Relaxed structures: I4/mmm Y2BiO2(001) on R-3c CaCO3(10-14)

8 cells of Y2BiO2(001) on 3 of CaCO3(10-14), with [010] along [20-2-1]; the film is strained by +4.3% and −2.6% in the plane and −0.4% along its normal. The learned potential PET-MAD placed the film on the substrate, for up to three pairs of terminations. DFT then relaxed up to 6 Å on each side of the interface, with the rest of the substrate held and the rest of the film rigid, and the same atoms of each slab alone.

The strained slab of I4/mmm Y2BiO2(001) alone (16 Bi, 32 O and 32 Y atoms), relaxed in r2SCAN+rVV10:
80
Lattice="0 8.0444 0 -15.0193 0 0 0 0 25.6" pbc="T T F"
Y -12.494 2.586 7.334
Y -8.739 2.586 7.334
Y -4.984 2.586 7.334
Y -1.229 2.586 7.334
Y -12.494 6.608 7.334
Y -8.739 6.608 7.334
Y -4.984 6.608 7.334
Y -1.229 6.608 7.334
O -12.494 0.575 8.173
O -8.739 0.575 8.173
O -4.984 0.575 8.173
O -1.229 0.575 8.173
O -12.494 4.597 8.173
O -8.739 4.597 8.173
O -4.984 4.597 8.173
O -1.229 4.597 8.173
O -14.371 2.586 8.326
O -10.616 2.586 8.326
O -6.862 2.586 8.326
O -3.107 2.586 8.326
O -14.371 6.608 8.326
O -10.617 6.608 8.326
O -6.862 6.608 8.326
O -3.107 6.608 8.326
Y -14.371 0.575 9.497
Y -10.617 0.575 9.497
Y -6.862 0.575 9.498
Y -3.107 0.575 9.498
Y -14.371 4.597 9.497
Y -10.617 4.597 9.498
Y -6.862 4.597 9.498
Y -3.107 4.597 9.497
Bi -12.493 2.586 11.49
Bi -8.739 2.586 11.49
Bi -4.984 2.586 11.49
Bi -1.229 2.586 11.49
Bi -12.493 6.608 11.49
Bi -8.739 6.608 11.49
Bi -4.984 6.608 11.49
Bi -1.229 6.608 11.49
Y -14.383 0.574 13.677
Y -10.629 0.574 13.677
Y -6.874 0.574 13.677
Y -3.119 0.574 13.677
Y -14.383 4.596 13.677
Y -10.629 4.596 13.677
Y -6.874 4.596 13.677
Y -3.119 4.596 13.677
O -14.382 2.586 14.703
O -10.628 2.586 14.703
O -6.873 2.586 14.703
O -3.118 2.586 14.703
O -14.382 6.608 14.703
O -10.628 6.608 14.703
O -6.873 6.608 14.703
O -3.118 6.608 14.703
O -12.503 0.576 14.823
O -8.748 0.576 14.823
O -4.994 0.576 14.823
O -1.239 0.576 14.823
O -12.503 4.598 14.823
O -8.748 4.598 14.823
O -4.994 4.598 14.823
O -1.239 4.598 14.823
Y -12.508 2.586 15.86
Y -8.753 2.586 15.86
Y -4.998 2.586 15.86
Y -1.243 2.586 15.86
Y -12.508 6.608 15.86
Y -8.753 6.608 15.86
Y -4.998 6.608 15.86
Y -1.243 6.608 15.86
Bi -14.382 0.576 18.318
Bi -10.628 0.576 18.318
Bi -6.873 0.576 18.318
Bi -3.118 0.576 18.318
Bi -14.382 4.598 18.318
Bi -10.628 4.598 18.318
Bi -6.873 4.598 18.318
Bi -3.118 4.598 18.318

The interface (16 Bi, 36 C, 36 Ca, 140 O and 32 Y atoms), relaxed in r2SCAN+rVV10:
260
Lattice="0 8.0444 0 -15.0193 0 0 0 0 43.2" pbc="T T F"
O -10.837 1.812 6.571
O -5.831 1.812 6.571
O -0.825 1.812 6.571
O -14.207 5.827 6.577
O -9.201 5.827 6.577
O -4.195 5.827 6.577
O -13.768 2.42 7.15
O -8.761 2.42 7.15
O -3.755 2.42 7.15
C -10.049 2.534 7.246
C -5.043 2.534 7.246
C -0.036 2.534 7.246
O -11.276 6.442 7.15
O -6.27 6.442 7.15
O -1.263 6.442 7.15
C -14.995 6.555 7.246
C -9.989 6.555 7.246
C -4.982 6.555 7.246
Ca -12.5 0.426 7.325
Ca -7.494 0.426 7.325
Ca -2.487 0.426 7.325
Ca -12.538 4.445 7.327
Ca -7.532 4.445 7.327
Ca -2.525 4.445 7.327
O -10.528 3.443 8.05
O -5.521 3.443 8.05
O -0.515 3.443 8.05
O -14.516 7.471 8.043
O -9.51 7.471 8.043
O -4.503 7.471 8.043
O -11.908 0.83 9.521
O -6.901 0.83 9.521
O -1.895 0.83 9.521
O -13.129 4.855 9.52
O -8.123 4.855 9.52
O -3.116 4.855 9.52
C -12.526 1.647 10.3
C -7.52 1.647 10.3
C -2.514 1.647 10.3
O -13.809 1.677 10.307
O -8.803 1.677 10.307
O -3.796 1.677 10.307
Ca -10.021 3.685 10.297
Ca -5.015 3.685 10.297
Ca -0.008 3.685 10.297
C -12.511 5.67 10.301
O -11.228 5.7 10.31
C -7.505 5.67 10.301
O -6.221 5.7 10.31
C -2.498 5.67 10.301
O -1.215 5.7 10.31
Ca -15.015 7.705 10.296
Ca -10.009 7.705 10.296
Ca -5.002 7.705 10.296
O -11.857 2.425 11.071
O -6.85 2.425 11.071
O -1.844 2.425 11.071
O -13.181 6.445 11.074
O -8.175 6.445 11.074
O -3.168 6.445 11.074
O -14.374 3.927 12.544
O -9.367 3.927 12.544
O -4.361 3.927 12.544
O -10.658 7.949 12.544
O -5.652 7.949 12.544
O -0.645 7.949 12.544
O -13.728 0.708 13.322
C -10.013 0.708 13.322
O -8.722 0.708 13.322
C -5.006 0.708 13.322
O -3.716 0.708 13.322
C 0 0.708 13.322
Ca -12.516 2.719 13.322
Ca -7.51 2.719 13.322
Ca -2.503 2.719 13.322
O -11.304 4.73 13.322
C -10.013 4.73 13.322
O -6.297 4.73 13.322
C -5.006 4.73 13.322
O -1.291 4.73 13.322
C 0 4.73 13.322
Ca -12.516 6.741 13.322
Ca -7.51 6.741 13.322
Ca -2.503 6.741 13.322
O -10.658 1.512 14.099
O -5.652 1.512 14.099
O -0.645 1.512 14.099
O -14.374 5.534 14.099
O -9.367 5.534 14.099
O -4.361 5.534 14.099
O -13.162 3.021 15.559
O -8.155 3.021 15.559
O -3.149 3.021 15.559
O -11.871 7.043 15.559
O -6.864 7.043 15.559
O -1.858 7.043 15.559
Ca -10.013 1.813 16.337
Ca -5.006 1.813 16.337
Ca 0 1.813 16.337
C -12.516 3.824 16.337
O -11.225 3.824 16.337
C -7.51 3.824 16.337
O -6.219 3.824 16.337
C -2.503 3.824 16.337
O -1.212 3.824 16.337
Ca -10.013 5.835 16.337
Ca -5.006 5.835 16.337
Ca 0 5.835 16.337
O -13.807 7.846 16.337
C -12.516 7.846 16.337
O -8.8 7.846 16.337
C -7.51 7.846 16.337
O -3.794 7.846 16.337
C -2.503 7.846 16.337
O -11.871 0.605 17.114
O -6.864 0.605 17.114
O -1.858 0.605 17.114
O -13.162 4.627 17.114
O -8.155 4.627 17.114
O -3.149 4.627 17.114
O -14.331 2.148 18.595
O -9.346 2.137 18.582
O -4.334 2.08 18.575
O -10.687 6.109 18.575
O -5.672 6.161 18.582
O -0.689 6.161 18.59
Ca -2.499 0.826 19.343
Ca -7.509 0.874 19.35
O -1.303 2.848 19.302
O -6.295 2.885 19.258
C -5.014 2.886 19.313
Ca -12.519 4.852 19.344
Ca -2.501 4.866 19.349
C -14.997 6.925 19.343
O -13.717 6.875 19.298
C -10.008 6.912 19.316
O -8.726 6.909 19.267
Ca -12.518 0.85 19.352
O -11.299 2.847 19.385
C -10.013 2.9 19.373
C -0.022 2.909 19.352
Ca -7.508 4.898 19.351
C -5.004 6.923 19.373
O -3.718 6.865 19.391
O -14.461 3.743 20.144
O -9.393 3.722 20.146
O -4.395 3.696 20.102
O -10.621 7.726 20.106
O -5.618 7.749 20.15
O -0.559 7.755 20.14
O -12.883 1.038 21.642
O -2.987 1.015 21.588
O -8.141 1.182 21.559
O -2.172 5.028 21.645
O -11.996 5.064 21.578
O -6.858 5.202 21.558
Ca -14.991 0.148 22.341
Ca -10.07 0.1 22.302
C -7.556 2.076 22.302
O -6.264 2.153 22.266
Ca -4.926 4.122 22.301
Ca -0.036 4.185 22.347
C -7.445 6.096 22.303
O -8.739 6.171 22.271
Ca -5.024 0.145 22.358
C -2.546 1.945 22.38
O -1.276 2.164 22.413
Ca -9.981 4.163 22.355
C -12.458 5.985 22.368
O -13.732 6.186 22.396
C -12.537 1.983 22.47
C -2.482 5.982 22.479
O -11.278 2.175 22.682
O -3.732 6.205 22.714
O -8.25 2.832 23.046
O -6.756 6.859 23.048
O -13.441 2.648 23.064
O -3.372 2.581 23.118
O -11.644 6.623 23.116
O -1.543 6.612 23.062
Bi -1.528 3.951 25.599
Bi -13.495 7.981 25.597
Bi -8.987 0.28 25.689
Bi -1.468 0.798 25.713
Bi -5.922 1.101 25.711
Bi -6.027 4.295 25.688
Bi -13.548 4.826 25.706
Bi -9.074 5.126 25.711
Y -11.246 2.594 28.245
Y -3.758 6.614 28.248
Y -7.473 2.586 28.324
Y -3.763 2.581 28.257
Y -0.013 2.585 28.335
Y -14.991 6.609 28.337
Y -11.24 6.603 28.255
Y -7.532 6.606 28.323
O -11.257 0.584 29.223
O -3.749 0.566 29.243
O -11.257 4.589 29.242
O -3.747 4.605 29.226
O -15.007 0.572 29.335
O -7.503 0.578 29.335
O -15.017 4.593 29.333
O -7.501 4.6 29.338
O -13.101 2.581 29.363
O -9.404 2.591 29.369
O -5.603 2.59 29.438
O -1.899 2.582 29.419
O -13.104 6.605 29.417
O -9.402 6.612 29.438
O -5.601 6.613 29.37
O -1.903 6.602 29.364
Y -13.108 0.577 30.458
Y -9.397 0.586 30.457
Y -5.612 0.569 30.462
Y -1.889 0.567 30.458
Y -13.116 4.589 30.457
Y -9.393 4.591 30.462
Y -5.607 4.608 30.458
Y -1.894 4.598 30.459
Bi -15.012 2.583 32.582
Bi -11.257 2.583 32.582
Bi -7.503 2.583 32.582
Bi -3.748 2.583 32.582
Bi -15.012 6.605 32.582
Bi -11.257 6.605 32.582
Bi -7.503 6.605 32.582
Bi -3.748 6.605 32.582
Y -13.141 0.574 34.614
Y -9.386 0.574 34.614
Y -5.631 0.574 34.614
Y -1.876 0.574 34.614
Y -13.141 4.596 34.614
Y -9.386 4.596 34.614
Y -5.631 4.596 34.614
Y -1.876 4.596 34.614
O -13.138 2.586 35.77
O -9.383 2.586 35.77
O -5.628 2.586 35.77
O -1.874 2.586 35.77
O -13.138 6.608 35.77
O -9.383 6.608 35.77
O -5.628 6.608 35.77
O -1.874 6.608 35.77
O -15.014 0.573 35.912
O -11.259 0.573 35.912
O -7.505 0.573 35.912
O -3.75 0.573 35.912
O -15.014 4.595 35.912
O -11.259 4.595 35.912
O -7.505 4.595 35.912
O -3.75 4.595 35.912
Y -15.015 2.585 36.787
Y -11.26 2.585 36.787
Y -7.505 2.585 36.787
Y -3.75 2.585 36.787
Y -15.015 6.607 36.787
Y -11.26 6.607 36.787
Y -7.505 6.607 36.787
Y -3.75 6.607 36.787

The strained slab of I4/mmm Y2BiO2(001) alone (16 Bi, 32 O and 32 Y atoms), relaxed in r2SCAN+rVV10:
80
Lattice="0 8.0444 0 -15.0193 0 0 0 0 25.6" pbc="T T F"
Bi -13.424 0.95 7.235
Bi -9.079 0.947 7.229
Bi -1.571 0.946 7.23
Bi -5.913 0.951 7.235
Bi -12.832 3.969 7.205
Bi -9.678 3.963 7.209
Bi -5.322 3.97 7.205
Bi -2.168 3.964 7.209
Y -11.26 6.516 9.832
Y -3.75 6.516 9.832
Y -15.014 6.566 9.832
Y -7.505 6.566 9.832
Y -15.014 2.51 9.882
Y -11.26 2.506 9.888
Y -7.505 2.51 9.882
Y -3.75 2.506 9.888
O -11.259 0.468 10.827
O -3.75 0.468 10.827
O -15.014 4.555 10.813
O -7.504 4.555 10.813
O -15.014 0.483 10.868
O -7.505 0.483 10.868
O -11.259 4.542 10.856
O -3.75 4.542 10.856
O -13.136 6.535 10.9
O -9.382 6.534 10.9
O -5.627 6.535 10.9
O -1.873 6.534 10.9
O -13.138 2.511 11.006
O -9.381 2.51 11.006
O -5.628 2.511 11.006
O -1.871 2.51 11.006
Y -13.131 0.492 12.033
Y -9.388 0.492 12.033
Y -5.621 0.492 12.033
Y -1.878 0.492 12.033
Y -13.144 4.532 12.026
Y -9.375 4.531 12.025
Y -5.634 4.532 12.025
Y -1.865 4.531 12.025
Bi -15.012 2.51 14.134
Bi -11.258 2.51 14.134
Bi -7.503 2.51 14.134
Bi -3.748 2.51 14.134
Bi -15.012 6.532 14.134
Bi -11.258 6.532 14.134
Bi -7.503 6.532 14.134
Bi -3.748 6.532 14.134
Y -13.141 0.5 16.166
Y -9.386 0.5 16.166
Y -5.631 0.5 16.166
Y -1.876 0.5 16.166
Y -13.141 4.523 16.166
Y -9.386 4.523 16.166
Y -5.631 4.523 16.166
Y -1.876 4.523 16.166
O -13.138 2.512 17.323
O -9.383 2.512 17.323
O -5.628 2.512 17.323
O -1.874 2.512 17.323
O -13.138 6.534 17.323
O -9.383 6.534 17.323
O -5.628 6.534 17.323
O -1.874 6.534 17.323
O -15.014 0.5 17.464
O -11.259 0.5 17.464
O -7.505 0.5 17.464
O -3.75 0.5 17.464
O -15.014 4.522 17.464
O -11.259 4.522 17.464
O -7.505 4.522 17.464
O -3.75 4.522 17.464
Y -15.015 2.512 18.339
Y -11.26 2.512 18.339
Y -7.505 2.512 18.339
Y -3.75 2.512 18.339
Y -15.015 6.534 18.339
Y -11.26 6.534 18.339
Y -7.505 6.534 18.339
Y -3.75 6.534 18.339
